Relaxed surfaces of Cm3TaO7 (Pnma)

Miller indices refer to the conventional cell with roughly a = 7.6 Å, b = 10.9 Å, c = 7.7 Å. A slab's termination, or an adsorbate's site, needn't be the most stable one. Unless it was free, the lattice is the bulk crystal's, which may come from another functional.

A (121) slab (Cm24O56Ta8), relaxed in r2SCAN with the first 42 atoms held:
88
Lattice="10.7717 0 0 0.125 15.2915 0 0 0 22.2681" pbc="T T F"
O 8.447 13.029 8.493
O 0.084 1.314 8.611
Cm 7.017 6.671 8.602
O 8.841 5.058 8.821
O 8.291 8.604 8.813
O 7.929 0.85 8.922
Ta 1.363 2.879 8.921
O 5.496 4.95 8.878
Cm 1.179 6.357 8.919
O 0.534 8.683 8.89
Ta 1.432 10.521 8.925
Cm 1.693 14.667 8.949
O 4.914 0.928 9.001
Cm 6.439 2.76 9.041
Cm 6.644 10.304 9.144
O 5.401 12.386 9.09
O 2.055 12.329 9.199
O 5.365 8.297 9.279
Cm 6.627 14.353 9.266
O 2.449 4.358 9.527
O 3.157 9.878 9.573
O 2.291 1.62 10.19
O 2.999 7.141 10.236
O 0.084 3.201 10.483
Cm 9.718 12.437 10.497
Cm 9.576 1.194 10.619
O 3.518 14.461 10.564
Cm 9.781 8.738 10.722
O 0.172 14.404 10.673
Ta 4.017 0.977 10.838
Cm 4.269 5.141 10.844
Ta 4.086 8.619 10.842
O 0.534 10.57 10.762
O 8.291 10.648 10.841
Cm 3.88 12.123 10.814
O 4.914 2.815 10.873
O 7.379 6.44 10.942
O 10.724 6.548 10.884
O 7.929 2.894 10.95
Cm 9.203 4.827 11.161
O 5.365 10.184 11.152
O 7.898 13.76 11.27
O 8.932 10.948 6.192
O 9.012 3.278 6.44
O 9.987 14.162 6.422
O 8.317 6.468 6.636
O 5.474 6.859 6.837
Cm 4.284 0.899 6.874
O 10.753 6.562 6.917
O 5.494 2.806 6.984
Cm 4.334 5.031 7.016
Cm 9.651 8.504 7.029
Cm 9.242 1.084 7.088
Ta 9.503 5.011 7.096
Cm 4.472 12.545 7.107
Ta 9.478 12.46 7.073
O 5.86 14.281 7.052
O 2.019 10.174 7.188
O 5.408 10.403 7.218
O 3.01 14.319 7.204
O 2.834 6.589 7.411
Cm 4.016 8.557 7.389
O 2.434 2.129 7.547
O 0.4 4.184 7.838
O 10.597 11.618 8.296
O 5.75 15.174 11.466
O 5.048 7.314 11.925
O 3.015 9.37 12.217
Cm 1.433 2.941 12.374
O 2.614 4.91 12.352
O 0.04 1.095 12.545
O 3.43 1.325 12.575
O 2.562 12.471 12.558
Cm 6.568 2.994 12.733
Cm 1.114 6.467 12.747
Ta 6.718 6.487 12.667
Cm 6.978 10.414 12.675
O 10.483 12.508 12.711
Cm 1.1 14.243 12.657
Ta 6.866 14.329 12.69
O 5.467 4.935 12.845
O 10.726 8.692 12.779
O 10.746 4.639 12.926
Cm 1.165 10.598 12.889
O 7.903 5.03 13.127
O 7.208 8.22 13.323
O 6.355 12.627 13.339
O 7.289 0.546 13.574

A (121) slab with OH added as an adsorbate (Cm24HO57Ta8, net moment 0.8 μB), relaxed in r2SCAN with the first 23 atoms held:
90
Lattice="10.7717 0 0 0.125 15.2915 0 0 0 22.2681" pbc="T T F"
O 8.932 10.948 6.193
O 9.012 3.278 6.441
O 9.987 14.162 6.423
O 8.317 6.468 6.637
O 5.474 6.859 6.839
Cm 4.284 0.899 6.875
O 10.753 6.562 6.919
O 5.494 2.806 6.985
Cm 4.334 5.031 7.017
Cm 9.651 8.504 7.031
Cm 9.242 1.084 7.089
Ta 9.503 5.011 7.097
Cm 4.472 12.545 7.109
Ta 9.478 12.46 7.075
O 5.86 14.281 7.054
O 2.019 10.174 7.189
O 5.408 10.403 7.219
O 3.01 14.319 7.206
O 2.834 6.589 7.412
Cm 4.016 8.557 7.39
O 2.434 2.129 7.548
O 0.4 4.184 7.84
O 10.597 11.618 8.298
O 8.23 12.782 8.438
O 0.055 1.219 8.598
Cm 6.96 6.725 8.555
O 8.208 8.713 8.679
O 7.922 0.985 8.776
O 8.699 4.955 8.787
Cm 1.255 6.339 8.826
O 0.293 8.729 8.795
Ta 1.426 2.917 8.879
Ta 1.497 10.527 8.895
Cm 1.707 14.585 8.896
O 5.466 4.927 9.008
O 4.847 0.9 9.068
Cm 6.345 2.748 9.079
Cm 6.603 14.409 9.149
Cm 6.5 10.315 9.153
O 2.358 12.213 9.22
O 5.361 12.457 9.171
O 2.591 4.363 9.304
O 5.275 8.343 9.279
O 2.968 9.514 9.625
O 2.384 1.789 10.289
O 0.113 3.098 10.496
O 10.848 14.253 10.512
Cm 9.595 12.339 10.602
Cm 9.559 1.086 10.651
O 2.791 6.989 10.652
Cm 9.663 8.629 10.704
O 0.39 10.576 10.713
O 10.709 6.55 10.751
O 2.936 14.547 10.804
Cm 4.173 5.103 10.953
O 7.802 6.762 10.995
Ta 3.98 8.567 11.037
Ta 3.936 0.941 11.101
O 8.111 10.558 11.12
Cm 4.077 12.492 11.143
O 5.102 2.577 11.16
O 7.956 2.783 11.157
Cm 9.328 4.77 11.244
O 8.1 14.256 11.175
O 5.204 10.188 11.298
O 5.47 14.771 11.325
O 5.164 7.208 11.724
Cm 1.371 2.864 12.426
O 2.671 4.593 12.398
Cm 1.255 6.644 12.516
O 2.92 9.024 12.497
Cm 1.196 14.208 12.479
O 0.112 1.055 12.553
Ta 6.851 6.55 12.604
Ta 6.898 14.156 12.631
O 5.583 4.964 12.74
O 10.754 8.545 12.727
O 2.485 12.331 12.661
O 10.492 12.488 12.731
O 3.248 1.22 12.774
Cm 1.086 10.551 12.826
O 5.692 12.623 12.796
Cm 6.64 2.96 12.866
O 0.118 4.671 12.87
Cm 6.83 10.528 12.863
O 8.009 5.104 13.138
H 9.048 12.722 13.382
O 6.811 0.485 13.493
O 7.064 8.185 13.482
O 8.051 12.738 13.518

A (121) slab with O added as an adsorbate (Cm24O57Ta8), relaxed in r2SCAN with the first 23 atoms held:
89
Lattice="10.7717 0 0 0.125 15.2915 0 0 0 22.2681" pbc="T T F"
O 8.932 10.948 6.193
O 9.012 3.278 6.441
O 9.987 14.162 6.423
O 8.317 6.468 6.637
O 5.474 6.859 6.839
Cm 4.284 0.899 6.875
O 10.753 6.562 6.919
O 5.494 2.806 6.985
Cm 4.334 5.031 7.017
Cm 9.651 8.504 7.031
Cm 9.242 1.084 7.089
Ta 9.503 5.011 7.097
Cm 4.472 12.545 7.109
Ta 9.478 12.46 7.075
O 5.86 14.281 7.054
O 2.019 10.174 7.189
O 5.408 10.403 7.219
O 3.01 14.319 7.206
O 2.834 6.589 7.412
Cm 4.016 8.557 7.39
O 2.434 2.129 7.548
O 0.4 4.184 7.84
O 10.597 11.618 8.298
O 8.219 12.791 8.426
Cm 6.973 6.725 8.549
O 0.045 1.224 8.595
O 8.217 8.728 8.671
O 7.929 0.977 8.784
O 8.685 4.932 8.788
Cm 1.261 6.317 8.839
O 0.307 8.723 8.794
Ta 1.424 2.918 8.887
Ta 1.484 10.542 8.889
O 4.822 0.878 9.026
Cm 6.396 2.792 9.016
O 5.476 4.957 8.972
Cm 1.825 14.733 8.961
Cm 6.53 10.305 9.15
O 2.315 12.27 9.184
O 5.333 12.458 9.176
Cm 6.627 14.421 9.193
O 5.26 8.324 9.29
O 2.588 4.34 9.373
O 3 9.653 9.69
O 2.308 1.643 10.226
O 0.126 3.115 10.509
O 0.219 14.267 10.537
O 2.805 7.011 10.602
Cm 9.603 1.074 10.687
Cm 9.649 8.643 10.675
O 0.417 10.545 10.718
Cm 9.647 12.378 10.671
O 10.707 6.533 10.773
O 4.998 2.773 10.896
O 7.804 6.849 10.896
O 3.177 14.484 10.909
Ta 4.015 0.949 11.012
Cm 4.315 5.111 10.992
Cm 3.958 12.205 10.958
Ta 4.006 8.536 11.057
O 8.149 10.594 11.056
O 8.241 14.285 11.167
O 7.984 2.697 11.28
O 5.219 10.175 11.269
O 5.707 0.111 11.383
Cm 9.295 4.762 11.354
O 5.118 7.202 11.843
O 5.64 12.875 12.286
Cm 1.481 2.869 12.38
O 2.756 4.661 12.418
Cm 1.292 6.612 12.501
O 2.913 9 12.503
Cm 1.272 14.172 12.493
O 0.272 1.039 12.556
O 6.056 4.886 12.58
Ta 7.016 6.71 12.601
O 2.532 12.111 12.622
O 3.514 1.492 12.714
Cm 6.359 2.516 12.711
O 10.822 8.615 12.731
O 10.674 12.46 12.681
Ta 7.065 14.144 12.676
Cm 1.117 10.493 12.816
Cm 6.867 10.704 12.824
O 0.208 4.626 12.856
O 8.46 5.802 13.273
O 7.1 8.447 13.334
O 7.87 12.711 13.542
O 6.982 0.418 13.683

A (121) slab with O2H added as an adsorbate (Cm24HO58Ta8, net moment 1 μB), relaxed in r2SCAN with the first 23 atoms held:
91
Lattice="10.7717 0 0 0.125 15.2915 0 0 0 22.2681" pbc="T T F"
O 8.932 10.948 6.193
O 9.012 3.278 6.441
O 9.987 14.162 6.423
O 8.317 6.468 6.637
O 5.474 6.859 6.839
Cm 4.284 0.899 6.875
O 10.753 6.562 6.919
O 5.494 2.806 6.985
Cm 4.334 5.031 7.017
Cm 9.651 8.504 7.031
Cm 9.242 1.084 7.089
Ta 9.503 5.011 7.097
Cm 4.472 12.545 7.109
Ta 9.478 12.46 7.075
O 5.86 14.281 7.054
O 2.019 10.174 7.189
O 5.408 10.403 7.219
O 3.01 14.319 7.206
O 2.834 6.589 7.412
Cm 4.016 8.557 7.39
O 2.434 2.129 7.548
O 0.4 4.184 7.84
O 10.597 11.618 8.298
O 8.213 12.769 8.427
O 0.059 1.212 8.599
Cm 6.96 6.731 8.555
O 8.207 8.72 8.679
O 7.927 0.971 8.777
O 8.699 4.958 8.787
Cm 1.248 6.344 8.817
O 0.294 8.705 8.78
Ta 1.426 2.917 8.876
Ta 1.509 10.543 8.897
Cm 1.749 14.596 8.946
O 5.471 4.932 9.006
O 4.855 0.881 9.085
Cm 6.356 2.752 9.075
Cm 6.504 10.331 9.132
O 5.337 12.473 9.201
Cm 6.602 14.404 9.155
O 2.597 4.355 9.299
O 5.286 8.364 9.27
O 2.385 12.204 9.26
O 2.958 9.47 9.595
O 2.373 1.765 10.283
O 0.121 3.098 10.496
O 10.85 14.234 10.512
Cm 9.569 1.091 10.635
Cm 9.602 12.301 10.605
O 2.784 6.975 10.669
Cm 9.681 8.603 10.689
O 0.401 10.534 10.683
O 10.717 6.529 10.76
Cm 4.169 5.095 10.936
O 2.949 14.559 10.873
O 7.811 6.757 11.006
Ta 3.961 8.545 11.007
Ta 3.933 0.964 11.12
O 5.083 2.629 11.112
O 7.956 2.784 11.118
O 8.117 10.504 11.143
Cm 9.327 4.759 11.235
O 8.139 14.295 11.189
O 5.185 10.206 11.288
Cm 4.181 12.58 11.257
O 5.464 14.778 11.412
O 5.195 7.227 11.668
Cm 1.37 2.858 12.431
O 2.65 4.558 12.376
Cm 1.239 6.616 12.535
O 2.962 9.024 12.496
Cm 1.097 14.135 12.527
O 0.13 1.079 12.564
Ta 6.833 6.523 12.605
O 10.502 12.375 12.644
O 10.768 8.533 12.728
O 2.53 12.363 12.714
Ta 7.001 14.348 12.676
O 3.29 1.326 12.788
Cm 6.613 3.014 12.832
O 5.52 5.022 12.781
Cm 6.773 10.35 12.807
Cm 1.11 10.53 12.799
O 6.078 12.613 12.799
O 0.105 4.659 12.889
O 7.983 5.066 13.117
O 6.705 0.747 13.442
O 7.035 8.121 13.545
O 9.081 14.557 13.905
O 8.048 13.552 14.195
H 8.659 0.021 14.44

A (121) slab with O2H added as an adsorbate (Cm24HO58Ta8, net moment 1 μB), relaxed in r2SCAN with the first 23 atoms held:
91
Lattice="10.7717 0 0 0.125 15.2915 0 0 0 22.2681" pbc="T T F"
O 8.932 10.948 6.193
O 9.012 3.278 6.441
O 9.987 14.162 6.423
O 8.317 6.468 6.637
O 5.474 6.859 6.839
Cm 4.284 0.899 6.875
O 10.753 6.562 6.919
O 5.494 2.806 6.985
Cm 4.334 5.031 7.017
Cm 9.651 8.504 7.031
Cm 9.242 1.084 7.089
Ta 9.503 5.011 7.097
Cm 4.472 12.545 7.109
Ta 9.478 12.46 7.075
O 5.86 14.281 7.054
O 2.019 10.174 7.189
O 5.408 10.403 7.219
O 3.01 14.319 7.206
O 2.834 6.589 7.412
Cm 4.016 8.557 7.39
O 2.434 2.129 7.548
O 0.4 4.184 7.84
O 10.597 11.618 8.298
O 8.208 12.765 8.423
O 0.063 1.201 8.602
Cm 6.96 6.731 8.554
O 8.208 8.721 8.68
O 7.929 0.968 8.777
O 8.699 4.959 8.786
Cm 1.251 6.336 8.817
O 0.296 8.708 8.778
Ta 1.427 2.915 8.875
Ta 1.501 10.52 8.899
Cm 1.723 14.539 8.945
O 5.474 4.932 9.003
O 4.857 0.884 9.083
Cm 6.359 2.753 9.074
Cm 6.501 10.333 9.136
Cm 6.597 14.405 9.149
O 5.329 12.477 9.204
O 2.597 4.358 9.292
O 5.289 8.364 9.273
O 2.378 12.188 9.291
O 2.956 9.454 9.588
O 2.376 1.802 10.301
O 0.114 3.098 10.49
O 10.828 14.228 10.536
Cm 9.57 1.096 10.633
Cm 9.594 12.28 10.604
O 2.787 6.969 10.673
Cm 9.676 8.594 10.695
O 0.396 10.515 10.683
O 10.719 6.53 10.758
Cm 4.173 5.089 10.936
O 2.936 14.573 10.854
O 7.811 6.752 11.009
Ta 3.965 8.538 11.006
Ta 3.922 0.969 11.112
O 5.095 2.624 11.113
O 7.957 2.789 11.107
O 8.105 10.493 11.148
Cm 9.33 4.758 11.23
O 8.129 14.277 11.177
O 5.177 10.212 11.286
Cm 4.145 12.587 11.254
O 5.447 14.776 11.413
O 5.199 7.225 11.673
Cm 1.377 2.86 12.428
O 2.653 4.55 12.38
Cm 1.239 6.608 12.537
O 2.969 9.025 12.495
O 0.136 1.105 12.561
Ta 6.836 6.513 12.609
O 10.492 12.328 12.634
Cm 1.028 14.123 12.573
Ta 6.986 14.32 12.649
O 10.765 8.523 12.732
O 2.508 12.381 12.72
O 3.309 1.329 12.791
Cm 6.629 3.005 12.83
O 5.525 5.014 12.781
Cm 6.762 10.332 12.812
Cm 1.112 10.515 12.8
O 0.106 4.662 12.883
O 6.084 12.607 12.859
O 7.985 5.053 13.116
O 6.859 0.723 13.425
O 7.036 8.111 13.552
O 8.241 13.58 14.04
O 9.366 14.515 13.986
H 8.819 0.065 14.237

A (121) slab with O added as an adsorbate (Cm24O57Ta8), relaxed in r2SCAN with the first 23 atoms held:
89
Lattice="10.7717 0 0 0.125 15.2915 0 0 0 22.2681" pbc="T T F"
O 8.932 10.948 6.193
O 9.012 3.278 6.441
O 9.987 14.162 6.423
O 8.317 6.468 6.637
O 5.474 6.859 6.839
Cm 4.284 0.899 6.875
O 10.753 6.562 6.919
O 5.494 2.806 6.985
Cm 4.334 5.031 7.017
Cm 9.651 8.504 7.031
Cm 9.242 1.084 7.089
Ta 9.503 5.011 7.097
Cm 4.472 12.545 7.109
Ta 9.478 12.46 7.075
O 5.86 14.281 7.054
O 2.019 10.174 7.189
O 5.408 10.403 7.219
O 3.01 14.319 7.206
O 2.834 6.589 7.412
Cm 4.016 8.557 7.39
O 2.434 2.129 7.548
O 0.4 4.184 7.84
O 10.597 11.618 8.298
O 8.22 12.788 8.422
O 0.044 1.255 8.588
Cm 6.975 6.715 8.589
O 8.218 8.709 8.703
O 7.915 0.967 8.768
O 8.703 4.935 8.776
Cm 1.24 6.358 8.833
O 0.332 8.735 8.783
Ta 1.426 2.937 8.873
Ta 1.401 10.443 8.882
Cm 1.721 14.663 8.892
O 5.457 4.918 9.008
O 4.859 0.859 9.089
Cm 6.339 2.737 9.101
Cm 6.547 10.325 9.127
Cm 6.61 14.39 9.142
O 2.219 12.261 9.187
O 5.345 12.476 9.176
O 2.592 4.367 9.325
O 5.249 8.371 9.292
O 3.01 9.756 9.732
O 2.361 1.728 10.257
O 0.153 3.114 10.497
O 0.142 14.318 10.533
Cm 9.583 1.107 10.644
O 2.814 7.058 10.633
Cm 9.674 12.367 10.655
O 3.036 14.478 10.741
O 10.708 6.585 10.787
O 0.372 10.56 10.758
Cm 3.747 12.175 10.822
Cm 4.193 5.155 10.94
O 7.785 6.591 10.927
Cm 9.455 8.551 10.98
Ta 3.894 0.933 11.089
O 7.946 2.785 11.093
Ta 4.003 8.582 11.058
O 8.087 10.723 11.08
O 5.074 2.543 11.177
Cm 9.323 4.772 11.2
O 8.217 14.392 11.224
O 5.239 10.257 11.283
O 5.486 14.768 11.462
O 5.208 7.308 11.802
Cm 1.365 2.89 12.442
O 2.671 4.564 12.364
Cm 1.253 6.636 12.544
O 2.97 9.122 12.5
Cm 1.273 14.231 12.493
O 0.135 1.117 12.57
Ta 6.952 14.465 12.597
O 5.565 4.993 12.721
Ta 6.873 6.512 12.7
O 7.73 8.414 12.732
O 2.564 12.35 12.675
O 10.558 12.53 12.717
O 3.166 1.138 12.76
O 10.82 8.536 12.809
Cm 6.829 10.44 12.807
Cm 6.693 3.024 12.862
O 0.126 4.685 12.88
Cm 1.079 10.577 12.868
O 8.016 5.001 13.095
O 6.804 12.778 13.344
O 7.018 0.718 13.568
O 6.649 7.375 14.393

A (121) slab with O2H added as an adsorbate (Cm24HO58Ta8, net moment 1 μB), relaxed in r2SCAN with the first 23 atoms held:
91
Lattice="10.7717 0 0 0.125 15.2915 0 0 0 22.2681" pbc="T T F"
O 8.932 10.948 6.193
O 9.012 3.278 6.441
O 9.987 14.162 6.423
O 8.317 6.468 6.637
O 5.474 6.859 6.839
Cm 4.284 0.899 6.875
O 10.753 6.562 6.919
O 5.494 2.806 6.985
Cm 4.334 5.031 7.017
Cm 9.651 8.504 7.031
Cm 9.242 1.084 7.089
Ta 9.503 5.011 7.097
Cm 4.472 12.545 7.109
Ta 9.478 12.46 7.075
O 5.86 14.281 7.054
O 2.019 10.174 7.189
O 5.408 10.403 7.219
O 3.01 14.319 7.206
O 2.834 6.589 7.412
Cm 4.016 8.557 7.39
O 2.434 2.129 7.548
O 0.4 4.184 7.84
O 10.597 11.618 8.298
O 8.219 12.788 8.42
O 0.046 1.253 8.589
Cm 6.974 6.714 8.579
O 8.223 8.703 8.708
O 7.915 0.972 8.77
O 8.708 4.935 8.777
Cm 1.238 6.36 8.834
O 0.341 8.732 8.775
Ta 1.428 2.939 8.873
Ta 1.403 10.441 8.883
Cm 1.686 14.625 8.87
O 5.452 4.914 9.002
O 4.861 0.859 9.09
Cm 6.337 2.737 9.104
Cm 6.549 10.325 9.131
Cm 6.611 14.39 9.138
O 2.217 12.261 9.196
O 5.349 12.475 9.168
O 2.591 4.375 9.321
O 5.247 8.366 9.299
O 3.011 9.761 9.726
O 2.372 1.768 10.276
O 0.146 3.117 10.494
O 0.12 14.32 10.536
Cm 9.58 1.109 10.646
O 2.816 7.068 10.641
Cm 9.659 12.362 10.67
O 3.004 14.493 10.715
O 10.695 6.589 10.794
O 0.36 10.549 10.761
Cm 3.762 12.205 10.827
Cm 4.197 5.176 10.932
O 7.697 6.514 10.902
Cm 9.475 8.584 10.985
Ta 3.889 0.927 11.085
O 7.949 2.792 11.112
Ta 4.001 8.597 11.061
O 8.087 10.706 11.084
O 5.091 2.517 11.19
Cm 9.323 4.771 11.207
O 8.195 14.387 11.223
O 5.239 10.27 11.276
O 5.452 14.712 11.449
O 5.21 7.359 11.847
Cm 1.375 2.891 12.433
O 2.684 4.572 12.358
Cm 1.254 6.635 12.547
O 2.97 9.152 12.498
Cm 1.267 14.241 12.488
O 0.135 1.12 12.566
Ta 6.922 14.43 12.588
O 5.595 4.992 12.672
Ta 6.897 6.535 12.684
O 7.837 8.342 12.702
O 2.568 12.368 12.673
O 10.558 12.535 12.721
O 3.163 1.116 12.759
O 10.839 8.546 12.833
Cm 6.813 10.383 12.82
Cm 6.69 3.026 12.87
O 0.133 4.682 12.881
Cm 1.091 10.588 12.873
O 8.036 5.052 13.13
O 6.796 12.728 13.316
O 6.969 0.69 13.554
O 6.364 7.212 14.507
H 7.706 8.482 14.668
O 6.794 8.497 15.02

A (121) slab (Cm24O56Ta8), relaxed in r2SCAN with the first 23 atoms held:
88
Lattice="10.7717 0 0 0.125 15.2915 0 0 0 22.2681" pbc="T T F"
O 8.932 10.948 6.193
O 9.012 3.278 6.441
O 9.987 14.162 6.423
O 8.317 6.468 6.637
O 5.474 6.859 6.839
Cm 4.284 0.899 6.875
O 10.753 6.562 6.919
O 5.494 2.806 6.985
Cm 4.334 5.031 7.017
Cm 9.651 8.504 7.031
Cm 9.242 1.084 7.089
Ta 9.503 5.011 7.097
Cm 4.472 12.545 7.109
Ta 9.478 12.46 7.075
O 5.86 14.281 7.054
O 2.019 10.174 7.189
O 5.408 10.403 7.219
O 3.01 14.319 7.206
O 2.834 6.589 7.412
Cm 4.016 8.557 7.39
O 2.434 2.129 7.548
O 0.4 4.184 7.84
O 10.597 11.618 8.298
O 8.218 12.775 8.427
O 0.042 1.261 8.594
Cm 6.955 6.717 8.555
O 7.891 0.972 8.749
O 8.223 8.716 8.676
O 8.708 4.975 8.786
Cm 1.253 6.318 8.829
O 0.341 8.75 8.803
Ta 1.419 2.929 8.88
Ta 1.443 10.516 8.88
Cm 1.687 14.663 8.864
O 5.494 4.919 8.972
O 4.847 0.853 9.098
Cm 6.315 2.739 9.107
Cm 6.529 10.319 9.141
Cm 6.605 14.399 9.132
O 2.273 12.284 9.152
O 5.363 12.461 9.171
O 2.591 4.362 9.319
O 5.248 8.383 9.295
O 3.03 9.816 9.751
O 2.356 1.758 10.281
O 0.125 3.131 10.503
O 10.864 14.252 10.478
O 2.792 7.121 10.587
Cm 9.567 1.101 10.68
Cm 9.701 8.632 10.743
O 0.403 10.597 10.734
Cm 9.612 12.359 10.686
O 2.975 14.491 10.724
O 10.72 6.549 10.764
Cm 3.783 12.235 10.863
Cm 4.15 5.2 10.973
O 7.788 6.775 11.008
Ta 3.86 0.921 11.104
O 7.926 2.808 11.122
Ta 3.958 8.605 11.069
O 5.072 2.501 11.219
Cm 9.317 4.779 11.226
O 8.139 10.507 11.154
O 8.156 14.352 11.23
O 5.253 10.265 11.326
O 5.415 14.667 11.45
O 5.17 7.316 11.803
O 2.638 4.761 12.429
O 10.777 0.991 12.546
Cm 1.335 2.914 12.473
O 2.949 9.115 12.532
Cm 1.218 14.252 12.465
Ta 6.862 6.539 12.629
Cm 1.206 6.579 12.591
Ta 6.881 14.395 12.59
O 5.578 5.009 12.735
O 2.552 12.324 12.674
O 10.505 12.509 12.716
O 3.143 1.086 12.775
O 10.736 8.59 12.752
Cm 6.663 3.016 12.871
O 10.798 4.701 12.915
Cm 6.834 10.349 12.854
Cm 1.062 10.593 12.884
O 8.002 5.09 13.147
O 6.747 12.677 13.307
O 6.909 0.66 13.547
O 7.122 8.138 13.568
